Relaxed structures: Fm-3m HoN(100) on I41/a CaWO4(001)

5 cells of HoN(100) on 2 of CaWO4(001), with [031] along [110]; the film is strained by −3.6% and −3.6% in the plane and +1.6% along its normal. The learned potential PET-MAD placed the film on the substrate, for up to three pairs of terminations. DFT then relaxed up to 6 Å on each side of the interface, with the rest of the substrate held and the rest of the film rigid, and the same atoms of each slab alone.

The interface (14 Ca, 50 Ho, 50 N, 56 O and 14 W atoms), relaxed in r2SCAN+rVV10:
184
Lattice="5.2217 5.2217 0 -5.2217 5.2217 0 0 0 57.6" pbc="T T F"
O -0.893 1.166 6.982
O 0.888 4.069 6.982
O -0.893 6.388 6.982
O 0.888 9.291 6.982
W -0.005 0.004 7.967
Ca 2.607 2.612 7.991
W -0.005 5.226 7.967
Ca 2.607 7.833 7.991
O -1.293 4.314 8.866
O 3.929 4.314 8.866
O -3.935 6.133 8.869
O 1.287 6.133 8.869
O -1.254 1.751 9.78
O 1.252 3.473 9.783
O -1.254 6.973 9.78
O 1.252 8.695 9.783
W -0.001 2.611 10.729
Ca -2.612 5.222 10.721
Ca 2.609 5.222 10.721
W -0.001 7.832 10.729
O 0.816 1.363 11.708
O -0.818 3.86 11.709
O 0.816 6.584 11.708
O -0.818 9.082 11.709
O -3.429 3.871 12.594
O 1.793 3.87 12.594
O -1.793 6.573 12.594
O 3.429 6.573 12.594
Ca 0 0 13.572
W -2.611 2.611 13.572
W 2.611 2.611 13.572
Ca 0 5.222 13.572
O 1.351 1.793 14.55
O -1.351 3.429 14.55
O 1.351 7.014 14.55
O -1.351 8.651 14.55
O -3.871 4.404 15.408
O 1.351 4.404 15.408
O -1.351 6.04 15.408
O 3.87 6.04 15.408
Ca 0 2.611 16.386
W -2.611 5.222 16.386
W 2.611 5.222 16.386
Ca 0 7.833 16.386
O -1.793 3.962 17.364
O 3.429 3.962 17.364
O -3.429 6.481 17.364
O 1.793 6.481 17.364
O -0.818 1.26 18.223
O 0.818 3.962 18.223
O -0.818 6.481 18.223
O 0.818 9.184 18.223
W 0 0 19.201
Ca -2.611 2.611 19.201
Ca 2.611 2.611 19.201
W 0 5.222 19.201
O -1.26 4.404 20.179
O 3.962 4.403 20.179
O -3.962 6.04 20.179
O 1.26 6.04 20.179
O -1.234 1.8 20.989
O 1.235 3.422 20.99
O -1.266 6.955 21.068
O 1.267 8.71 21.067
Ca 2.611 5.222 21.9
W 0.001 2.61 21.999
W 0.001 7.832 21.98
Ca -2.609 5.222 22.174
O 0.823 1.377 23.005
O -0.818 3.846 23.004
O 0.876 6.683 23.018
O -0.871 8.984 23.017
O 1.859 3.994 23.645
O 3.369 6.455 23.641
O -3.435 3.829 24.19
O -1.779 6.617 24.186
W 2.946 3.043 24.713
W 2.287 7.403 24.715
Ca 0.155 0.74 25.218
Ca -0.138 4.481 25.214
O 1.117 6.417 25.661
O -1.104 9.248 25.661
O -1.514 2.508 25.79
O 1.527 2.715 25.791
N 0.5 0.986 27.942
N -0.484 4.233 27.946
Ho -1.573 2.096 28.09
Ho 1.589 3.123 28.09
Ho 0.566 6.3 28.053
Ho -0.55 9.362 28.053
Ho -2.603 5.22 28.16
N 2.619 5.221 28.237
N -1.56 7.281 28.211
N 1.576 8.381 28.211
Ho 0.516 1.036 30.542
N -1.533 2.101 30.51
N 1.549 3.118 30.511
Ho -0.5 4.184 30.541
N -2.603 5.221 30.483
Ho 2.619 5.22 30.523
N 0.528 6.26 30.548
Ho -1.549 7.316 30.527
Ho 1.565 8.347 30.527
N -0.511 9.402 30.548
N 0.53 1.043 32.988
Ho -1.558 2.087 32.988
Ho 1.575 3.132 32.988
N -0.514 4.176 32.988
Ho -2.603 5.22 32.988
N 2.619 5.22 32.988
Ho 0.53 6.265 32.988
N -1.558 7.309 32.988
N 1.575 8.353 32.988
Ho -0.514 9.398 32.988
Ho 0.53 1.043 35.449
N -1.558 2.087 35.449
N 1.575 3.132 35.449
Ho -0.514 4.176 35.449
N -2.603 5.22 35.449
Ho 2.619 5.22 35.449
N 0.53 6.265 35.449
Ho -1.558 7.309 35.449
Ho 1.575 8.353 35.449
N -0.514 9.398 35.449
N 0.53 1.043 37.909
Ho -1.558 2.087 37.909
Ho 1.575 3.132 37.909
N -0.514 4.176 37.909
Ho -2.603 5.22 37.909
N 2.619 5.22 37.909
Ho 0.53 6.265 37.909
N -1.558 7.309 37.909
N 1.575 8.353 37.909
Ho -0.514 9.398 37.909
Ho 0.53 1.043 40.37
N -1.558 2.087 40.37
N 1.575 3.132 40.37
Ho -0.514 4.176 40.37
N -2.603 5.22 40.37
Ho 2.619 5.22 40.37
N 0.53 6.265 40.37
Ho -1.558 7.309 40.37
Ho 1.575 8.353 40.37
N -0.514 9.398 40.37
N 0.53 1.043 42.83
Ho -1.558 2.087 42.83
Ho 1.575 3.132 42.83
N -0.514 4.176 42.83
Ho -2.603 5.22 42.83
N 2.619 5.22 42.83
Ho 0.53 6.265 42.83
N -1.558 7.309 42.83
N 1.575 8.353 42.83
Ho -0.514 9.398 42.83
Ho 0.53 1.043 45.29
N -1.558 2.087 45.29
N 1.575 3.132 45.29
Ho -0.514 4.176 45.29
N -2.603 5.22 45.29
Ho 2.619 5.22 45.29
N 0.53 6.265 45.29
Ho -1.558 7.309 45.29
Ho 1.575 8.353 45.29
N -0.514 9.398 45.29
N 0.533 1.042 47.808
Ho -1.559 2.088 47.798
Ho 1.574 3.132 47.798
N -0.511 4.175 47.808
Ho -2.603 5.221 47.798
N 2.622 5.219 47.808
Ho 0.53 6.265 47.798
N -1.555 7.308 47.808
N 1.578 8.352 47.808
Ho -0.514 9.398 47.798
N -1.558 2.086 50.185
N 1.575 3.13 50.185
N -2.602 5.219 50.185
N 0.531 6.264 50.185
N -0.513 9.397 50.185
Ho 0.53 1.042 50.255
Ho -0.515 4.176 50.255
Ho 2.619 5.22 50.255
Ho -1.559 7.309 50.255
Ho 1.574 8.353 50.255

The strained slab of Fm-3m HoN(100) alone (50 Ho and 50 N atoms), relaxed in r2SCAN+rVV10:
100
Lattice="5.2217 5.2217 0 -5.2217 5.2217 0 0 0 35.84" pbc="T T F"
Ho -1.543 2.094 6.896
Ho 1.589 3.138 6.896
Ho -2.588 5.227 6.896
Ho 0.545 6.271 6.896
Ho -0.499 9.404 6.896
N 0.545 1.05 6.958
N -0.499 4.183 6.958
N 2.634 5.227 6.958
N -1.544 7.316 6.958
N 1.589 8.36 6.957
Ho 0.545 1.049 9.306
N -1.544 2.094 9.286
N 1.589 3.138 9.286
Ho -0.499 4.182 9.306
N -2.588 5.227 9.286
Ho 2.634 5.227 9.306
N 0.545 6.271 9.286
Ho -1.543 7.315 9.306
Ho 1.589 8.36 9.306
N -0.499 9.404 9.286
N 0.545 1.05 11.768
Ho -1.544 2.094 11.768
Ho 1.589 3.138 11.768
N -0.499 4.183 11.768
Ho -2.588 5.227 11.768
N 2.634 5.227 11.768
Ho 0.545 6.271 11.768
N -1.544 7.316 11.768
N 1.589 8.36 11.768
Ho -0.499 9.404 11.768
Ho 0.545 1.05 14.228
N -1.544 2.094 14.228
N 1.589 3.138 14.228
Ho -0.499 4.183 14.228
N -2.588 5.227 14.228
Ho 2.634 5.227 14.228
N 0.545 6.271 14.228
Ho -1.544 7.316 14.228
Ho 1.589 8.36 14.228
N -0.499 9.404 14.228
N 0.545 1.05 16.689
Ho -1.544 2.094 16.689
Ho 1.589 3.138 16.689
N -0.499 4.183 16.689
Ho -2.588 5.227 16.689
N 2.634 5.227 16.689
Ho 0.545 6.271 16.689
N -1.544 7.316 16.689
N 1.589 8.36 16.689
Ho -0.499 9.404 16.689
Ho 0.545 1.05 19.149
N -1.544 2.094 19.149
N 1.589 3.138 19.149
Ho -0.499 4.183 19.149
N -2.588 5.227 19.149
Ho 2.634 5.227 19.149
N 0.545 6.271 19.149
Ho -1.544 7.316 19.149
Ho 1.589 8.36 19.149
N -0.499 9.404 19.149
N 0.545 1.05 21.609
Ho -1.544 2.094 21.609
Ho 1.589 3.138 21.609
N -0.499 4.183 21.609
Ho -2.588 5.227 21.609
N 2.634 5.227 21.609
Ho 0.545 6.271 21.609
N -1.544 7.316 21.609
N 1.589 8.36 21.609
Ho -0.499 9.404 21.609
Ho 0.545 1.05 24.07
N -1.544 2.094 24.07
N 1.589 3.138 24.07
Ho -0.499 4.183 24.07
N -2.588 5.227 24.07
Ho 2.634 5.227 24.07
N 0.545 6.271 24.07
Ho -1.544 7.316 24.07
Ho 1.589 8.36 24.07
N -0.499 9.404 24.07
N 0.548 1.049 26.587
Ho -1.544 2.094 26.577
Ho 1.589 3.139 26.577
N -0.497 4.182 26.587
Ho -2.588 5.227 26.577
N 2.636 5.226 26.587
Ho 0.545 6.272 26.577
N -1.541 7.315 26.587
N 1.592 8.359 26.587
Ho -0.5 9.405 26.577
Ho 0.544 1.049 29.035
N -1.543 2.093 28.964
N 1.59 3.137 28.964
Ho -0.5 4.182 29.035
N -2.587 5.226 28.964
Ho 2.633 5.227 29.035
N 0.546 6.27 28.964
Ho -1.544 7.315 29.035
Ho 1.589 8.36 29.035
N -0.499 9.403 28.964
